Relaxed structures from a DFT study of a stack of amorphous HfO2 on amorphous InGaZn4O7

They can include metastable forms and reference structures, such as a clean host or a free molecule. Learned potentials proposed many of the starting structures, and made any amorphous part.

A periodic cell (Ga11Hf40In11O157Zn44), relaxed in r2SCAN:
263
Lattice="11 0 0 0 11 0 0 0 26.5684" pbc="T T T"
O 4.388 8.611 0.143
O 10.947 7.109 0.554
O 2.951 6.471 0.664
In 1.462 2.508 0.851
O 6.775 8.964 0.913
O 9.716 9.489 0.873
Zn 7.34 7.103 1.113
Zn 0.156 10.776 1.056
O 6.175 5.543 1.319
Zn 5.901 1.789 1.428
O 1.284 4.472 1.48
Zn 2.859 8.361 1.453
O 1.861 9.959 1.492
O 5.168 10.975 1.524
In 7.99 10.508 1.584
O 10.854 1.565 2.029
Zn 4.426 6.013 1.971
Zn 3.325 0.056 2.156
Zn 10.167 7.922 2.178
O 7.798 1.438 2.315
O 2.623 1.856 2.479
Zn 5.539 9.139 2.502
O 5.4 3.236 2.583
O 8.9 4.122 2.682
Zn 6.924 4.363 2.7
Ga 9.297 2.357 2.78
O 8.425 7.254 2.784
O 4.241 7.799 2.878
Zn 1.471 5.176 3.223
O 3.452 5.419 3.615
O 7.048 9.954 3.578
Zn 0.985 1.84 3.719
In 3.735 3.212 3.739
O 0.116 6.511 3.653
O 10.259 9.177 3.909
O 3.994 10.582 4.011
In 9.046 5.71 4.124
Zn 5.794 0.24 4.376
O 1.719 3.525 4.446
Zn 8.21 8.687 4.448
O 9.96 1.879 4.52
O 7.091 4.884 4.625
Ga 3.626 7.048 4.603
O 2.194 8.355 4.576
Zn 10.142 10.941 4.722
Ga 0.406 7.96 4.766
O 5.031 2.062 5.034
O 1.273 0.299 5.094
Ga 2.743 10.034 5.169
Zn 6.368 3.365 5.475
O 8.278 7.201 5.672
O 5.053 7.385 5.716
Zn 1.051 4.694 5.92
O 10.052 4.966 5.865
Zn 9.566 3.072 6.107
Zn 6.531 6.147 6.098
O 8.9 10.398 6.11
O 2.382 6.097 6.269
O 6.016 10.849 6.379
Ga 1.187 1.358 6.641
O 0.094 7.943 6.574
O 7.772 2.427 6.734
Zn 5.372 8.99 6.744
Zn 4.68 1.303 6.768
Ga 7.694 0.509 6.938
O 0.465 3.003 6.929
O 5.353 4.508 6.877
O 3.303 9.5 6.885
In 9.47 6.583 7.328
O 2.857 1.14 7.4
Zn 10.206 9.573 7.372
Zn 3.715 5.308 7.479
Zn 1.996 7.67 7.548
O 0.104 0.31 7.709
O 7.632 5.536 7.971
O 6.354 8.352 8.348
In 6.589 3.66 8.415
O 5.239 2.024 8.5
Ga 2.671 10.469 8.465
Zn 0.65 3.895 8.72
O 10.692 5.579 8.732
O 7.708 0.28 8.752
O 3.5 6.909 8.843
O 9.409 8.398 8.753
O 1.464 9.098 8.833
O 2.613 4.157 8.883
Zn 3.325 2.368 9.205
Ga 0.243 0.938 9.445
Zn 4.641 8.369 9.452
Zn 5.752 0.555 9.628
In 6.74 6.47 9.607
O 4.203 10.262 9.592
O 2.048 0.787 9.831
O 10.68 2.61 9.814
In 7.715 9.354 9.801
O 5.351 4.903 10.025
In 10.958 8.953 10.315
Zn 8.275 1.364 10.429
O 7.375 3.13 10.404
In 3.295 5.521 10.446
O 10.11 10.89 10.389
Ga 10.287 5.926 10.466
O 8.435 6.132 10.878
O 6.057 8.007 10.859
O 4.082 2.108 11.036
O 0.548 7.117 11.073
O 6.91 10.995 11.098
Zn 5.58 3.367 11.361
O 8.945 8.875 11.501
In 3.33 10.994 11.527
Zn 8.417 4.279 11.638
O 10.418 4.562 11.724
Zn 10.769 2.638 11.775
O 1.587 9.801 11.919
O 2.288 4.603 12.07
O 3.716 6.9 12.091
Zn 2.071 7.963 12.176
Zn 9.416 10.636 12.249
O 9.083 1.609 12.296
Zn 2.745 2.677 12.39
Zn 8.305 7.395 12.55
Ga 5.17 7.957 12.578
O 4.713 9.748 12.583
Zn 6.38 10.789 12.947
O 1.02 1.829 12.966
Zn 0.563 5.459 13.069
O 5.142 4.021 13.161
O 6.552 7.031 13.417
O 3.711 0.947 13.455
O 8.177 4.112 13.56
Zn 3.482 5.13 13.608
Zn 1.048 10.872 13.689
O 6.54 1.624 13.783
O 1.393 7.124 13.777
Ga 8.271 2.281 13.869
O 9.554 6.669 13.878
O 10.212 9.977 13.878
Zn 6.478 5.092 13.978
Zn 10.749 8.128 14.333
O 7.167 9.592 14.281
O 2.949 3.216 14.387
O 10.931 4.274 14.63
Zn 4.078 10.27 14.599
Hf 4.802 2.244 14.676
O 4.521 8.214 14.717
O 2.185 9.727 14.877
Hf 1.135 2.698 14.983
O 9.319 1.531 15.183
Hf 9.279 5.262 15.34
O 3.11 5.761 15.432
Hf 2.583 7.719 15.422
Hf 8.745 10.329 15.373
Hf 6.509 7.849 15.53
O 0.985 0.86 15.597
O 7.262 5.897 15.61
O 4.761 0.693 16.015
O 5.101 3.772 16.034
O 8.47 8.348 16.113
O 8.197 3.759 16.226
O 0.648 7.943 16.158
O 7.532 0.467 16.539
O 10.251 10.001 16.624
O 1.834 3.316 16.807
Hf 1.312 10.279 16.865
O 5.375 6.571 17.014
O 5.873 9.106 17.011
Hf 3.386 4.639 17.119
O 9.815 6.026 17.12
Hf 8.729 2.068 17.226
O 2.904 8.779 17.188
Hf 6.6 4.714 17.375
Hf 10.101 8.031 17.469
Hf 5.842 0.073 17.664
O 1.944 0.698 18.083
O 10.248 3.515 18.063
Hf 4.468 7.924 18.194
O 10.153 1.03 18.296
O 7.239 2.861 18.33
O 2.969 6.229 18.316
Hf 0.905 2.305 18.516
O 4.883 4.267 18.499
O 0.336 9.385 18.647
O 7.682 5.807 18.737
O 8.748 8.661 18.919
O 7.491 0.287 19.005
O 4.728 9.879 18.971
O 5.084 1.489 19.208
O 2.309 3.798 19.222
Hf 9.563 5.107 19.185
O 0.272 6.83 19.314
Hf 9.355 10.602 19.568
O 5.629 7.414 19.835
Hf 4.181 3.227 20.089
Hf 1.834 5.668 20.088
Hf 7.201 1.983 20.318
Hf 7.655 7.686 20.301
O 8.643 3.631 20.38
Hf 1.064 8.769 20.38
O 0.624 1.991 20.519
O 2.745 7.565 20.618
O 2.387 10.308 20.567
Hf 4.348 10.966 20.56
O 10.939 4.665 20.74
O 8.976 1.115 20.849
O 8.97 6.396 20.939
O 5.891 3.41 21.111
O 10.87 10.338 21.056
O 3.326 1.665 21.188
O 3.569 4.998 21.193
O 8.341 9.51 21.288
O 6.155 0.512 21.432
Hf 10.005 2.735 21.571
Hf 4.681 7.367 21.673
Hf 1.576 0.712 21.845
O 4.699 9.435 21.894
O 10.946 7.978 22.064
O 6.699 7.977 22.166
O 1.398 5.934 22.316
Hf 10.211 5.888 22.472
O 5.736 5.873 22.648
O 7.849 2.527 22.671
Hf 6.581 10.032 22.721
Hf 9.876 9.861 22.85
O 10.832 1.146 22.95
O 1.73 3.249 22.96
Hf 6.536 4.059 22.976
O 1.63 9.717 23.01
Hf 2.951 4.675 23.145
O 10.295 3.934 23.207
O 8.269 5.479 23.444
O 3.56 7.275 23.366
Hf 1.53 7.705 23.465
O 4.618 3.473 23.633
O 8.273 10.879 23.562
O 2.355 0.989 23.791
O 8.827 8.259 23.786
Hf 7.1 7.067 24.1
O 5.718 0.585 24.235
Hf 0.534 2.464 24.49
O 10.952 6.713 24.48
O 6.043 8.88 24.51
Hf 7.752 1.501 24.657
O 10.772 9.668 24.74
Hf 4.055 1.878 24.858
Zn 9.133 4.136 24.902
O 2.455 5.668 24.866
O 7.175 3.571 24.976
Hf 1.833 10.425 25.009
O 9.539 2.089 25.111
O 5.59 6.106 25.261
O 2.139 8.405 25.289
Hf 3.904 7.157 25.478
O 2.39 2.905 25.592
Hf 9.843 8.09 25.645
O 10.979 4.101 25.744
O 3.657 0.019 25.772
O 8.182 6.992 25.914
O 0.809 0.874 26.057
Hf 5.554 10.177 26.066
O 7.28 0.385 26.32
Zn 5.903 4.394 26.272
O 5.104 2.597 26.382
Hf 1.088 5.636 26.41

A periodic cell (Ga11Hf40In11O157Zn44), relaxed in HSE06:
263
Lattice="11 0 0 0 11 0 0 0 26.5684" pbc="T T T"
O 4.398 8.617 0.112
O 10.95 7.113 0.546
O 2.953 6.483 0.642
In 1.471 2.517 0.848
O 6.783 8.969 0.896
O 9.72 9.496 0.879
Zn 0.163 10.789 1.048
Zn 7.343 7.099 1.099
O 6.168 5.544 1.312
Zn 5.901 1.793 1.416
Zn 2.861 8.38 1.399
O 1.299 4.48 1.463
O 1.866 9.972 1.495
O 5.16 10.979 1.502
In 7.991 10.511 1.557
Zn 4.416 6.024 1.95
O 10.868 1.587 2.019
Zn 3.323 0.074 2.167
Zn 10.174 7.917 2.181
O 7.82 1.431 2.281
O 2.624 1.875 2.476
Zn 5.547 9.166 2.473
O 5.394 3.229 2.585
O 8.89 4.117 2.693
Zn 6.911 4.368 2.703
Ga 9.303 2.357 2.763
O 8.432 7.236 2.78
O 4.246 7.825 2.84
Zn 1.478 5.18 3.212
O 3.459 5.446 3.617
O 7.055 9.957 3.563
Zn 0.987 1.854 3.722
In 3.737 3.221 3.736
O 0.115 6.503 3.666
O 10.268 9.165 3.923
O 3.987 10.579 4.016
In 9.04 5.698 4.127
Zn 5.785 0.223 4.395
O 1.732 3.54 4.437
Zn 8.212 8.655 4.402
O 9.963 1.876 4.499
Ga 3.668 7.1 4.54
O 7.082 4.881 4.624
O 2.201 8.345 4.607
Zn 10.139 10.938 4.724
Ga 0.409 7.944 4.781
O 5.013 2.082 5.041
O 1.28 0.309 5.102
Ga 2.74 10.036 5.18
Zn 6.359 3.372 5.503
O 8.273 7.191 5.668
O 5.054 7.405 5.693
Zn 1.032 4.675 5.928
O 10.03 4.953 5.862
Zn 9.561 3.055 6.098
Zn 6.519 6.15 6.086
O 8.907 10.438 6.125
O 2.326 6.06 6.35
O 6.017 10.861 6.383
O 0.065 7.934 6.577
Ga 1.19 1.343 6.66
O 7.766 2.43 6.744
Zn 4.672 1.311 6.774
Zn 5.358 8.995 6.767
O 0.452 2.98 6.932
O 5.359 4.525 6.902
O 3.318 9.534 6.889
Ga 7.686 0.52 6.952
In 9.457 6.566 7.323
O 2.855 1.144 7.42
Zn 10.178 9.566 7.366
Zn 3.697 5.292 7.502
Zn 1.956 7.612 7.592
O 0.141 0.274 7.73
O 7.631 5.536 7.998
In 6.58 3.671 8.433
O 6.341 8.35 8.37
O 5.248 2.03 8.506
Ga 2.667 10.455 8.476
Zn 0.646 3.891 8.726
O 10.676 5.576 8.735
O 7.703 0.266 8.759
O 9.392 8.392 8.754
O 2.61 4.142 8.925
O 3.505 6.891 8.879
O 1.479 9.069 8.851
Zn 3.326 2.352 9.218
Ga 0.259 0.919 9.457
Zn 4.634 8.357 9.484
Zn 5.745 0.542 9.621
In 6.741 6.467 9.62
O 4.198 10.254 9.606
O 2.056 0.765 9.843
O 10.7 2.588 9.819
In 7.705 9.348 9.807
O 5.362 4.902 10.043
In 10.937 8.939 10.288
Zn 8.259 1.359 10.438
O 7.371 3.128 10.407
O 10.128 10.87 10.394
In 3.315 5.508 10.467
Ga 10.274 5.926 10.466
O 8.429 6.123 10.885
O 6.068 7.993 10.87
O 4.082 2.091 11.048
O 0.513 7.131 11.076
O 6.909 10.987 11.096
Zn 5.575 3.352 11.371
O 8.932 8.869 11.489
In 3.335 10.984 11.54
Zn 8.425 4.274 11.639
O 10.423 4.56 11.714
Zn 10.766 2.632 11.777
O 1.602 9.813 11.94
O 2.305 4.609 12.087
O 3.711 6.923 12.069
Zn 2.053 7.962 12.17
Zn 9.423 10.62 12.243
O 9.082 1.602 12.296
Zn 2.751 2.676 12.403
Zn 8.302 7.392 12.552
Ga 5.165 7.955 12.581
O 4.715 9.743 12.591
Zn 6.373 10.79 12.946
O 1.024 1.841 12.975
Zn 0.549 5.459 13.079
O 5.145 4.019 13.174
O 6.543 7.035 13.428
O 3.724 0.945 13.46
O 8.179 4.105 13.562
Zn 3.479 5.11 13.635
Zn 1.048 10.867 13.696
O 6.541 1.623 13.785
O 1.392 7.128 13.781
Ga 8.269 2.277 13.864
O 9.553 6.663 13.887
O 10.203 9.977 13.882
Zn 6.49 5.092 13.982
Zn 10.745 8.127 14.34
O 7.169 9.598 14.288
O 2.953 3.203 14.406
O 10.926 4.271 14.64
Zn 4.073 10.268 14.613
Hf 4.806 2.241 14.682
O 4.514 8.209 14.727
O 2.184 9.731 14.9
Hf 1.132 2.695 14.985
O 9.3 1.533 15.187
Hf 9.278 5.264 15.355
O 3.099 5.762 15.448
Hf 2.576 7.72 15.426
Hf 8.742 10.333 15.38
Hf 6.508 7.853 15.53
O 0.973 0.862 15.598
O 7.267 5.901 15.617
O 4.77 0.697 16.021
O 5.099 3.775 16.041
O 8.473 8.352 16.113
O 8.192 3.769 16.237
O 0.644 7.949 16.163
O 7.536 0.467 16.553
O 10.249 10.001 16.624
O 1.822 3.316 16.808
Hf 1.306 10.28 16.867
O 5.386 6.575 17.017
O 5.872 9.108 17.009
Hf 3.38 4.63 17.126
O 9.819 6.033 17.136
Hf 8.727 2.075 17.227
O 2.9 8.769 17.195
Hf 6.592 4.717 17.376
Hf 10.095 8.042 17.468
Hf 5.846 0.074 17.668
O 1.935 0.703 18.078
O 10.243 3.512 18.058
Hf 4.475 7.929 18.187
O 10.145 1.035 18.298
O 7.238 2.86 18.331
O 2.977 6.224 18.318
Hf 0.901 2.306 18.513
O 4.88 4.26 18.498
O 0.323 9.397 18.646
O 7.677 5.808 18.745
O 8.747 8.664 18.92
O 7.49 0.286 19.012
O 4.732 9.879 18.967
O 5.084 1.484 19.211
O 2.316 3.797 19.207
Hf 9.546 5.093 19.189
O 0.307 6.864 19.34
Hf 9.355 10.604 19.569
O 5.633 7.424 19.834
Hf 4.179 3.222 20.087
Hf 1.849 5.675 20.078
Hf 7.199 1.978 20.318
Hf 7.659 7.683 20.294
O 8.645 3.624 20.376
Hf 1.062 8.759 20.37
O 0.624 1.992 20.517
O 2.754 7.564 20.621
O 2.391 10.3 20.568
Hf 4.348 10.964 20.556
O 10.94 4.669 20.725
O 8.977 1.115 20.847
O 8.983 6.396 20.924
O 5.889 3.406 21.105
O 10.872 10.332 21.052
O 3.323 1.658 21.177
O 3.562 4.983 21.186
O 8.348 9.508 21.286
O 6.152 0.51 21.428
Hf 10.007 2.727 21.568
Hf 4.688 7.382 21.668
Hf 1.574 0.705 21.835
O 4.71 9.438 21.892
O 10.95 7.981 22.066
O 6.708 7.977 22.156
O 1.398 5.939 22.309
Hf 10.223 5.885 22.452
O 5.735 5.881 22.642
O 7.843 2.527 22.661
Hf 6.592 10.032 22.711
Hf 9.88 9.856 22.846
O 10.84 1.153 22.941
O 1.735 3.263 22.975
Hf 6.536 4.066 22.962
O 1.625 9.721 23.007
Hf 2.955 4.686 23.137
O 10.296 3.938 23.189
O 8.272 5.487 23.424
O 3.557 7.271 23.355
Hf 1.528 7.707 23.46
O 4.618 3.484 23.628
O 8.279 10.88 23.554
O 2.355 0.994 23.778
O 8.83 8.269 23.788
Hf 7.11 7.072 24.092
O 5.727 0.592 24.229
Hf 0.54 2.467 24.487
O 10.957 6.719 24.475
O 6.054 8.887 24.491
Hf 7.754 1.505 24.639
O 10.78 9.663 24.736
Hf 4.055 1.885 24.848
Zn 9.137 4.136 24.882
O 2.457 5.678 24.858
O 7.178 3.575 24.954
Hf 1.837 10.433 24.993
O 9.538 2.1 25.095
O 5.596 6.119 25.249
O 2.149 8.414 25.274
Hf 3.907 7.162 25.457
O 2.396 2.899 25.597
Hf 9.849 8.093 25.64
O 3.664 0.023 25.743
O 10.987 4.105 25.732
O 8.192 6.99 25.904
O 0.816 0.88 26.045
Hf 5.561 10.186 26.047
O 7.285 0.385 26.302
Zn 5.907 4.4 26.252
O 5.111 2.601 26.365
Hf 1.089 5.64 26.395
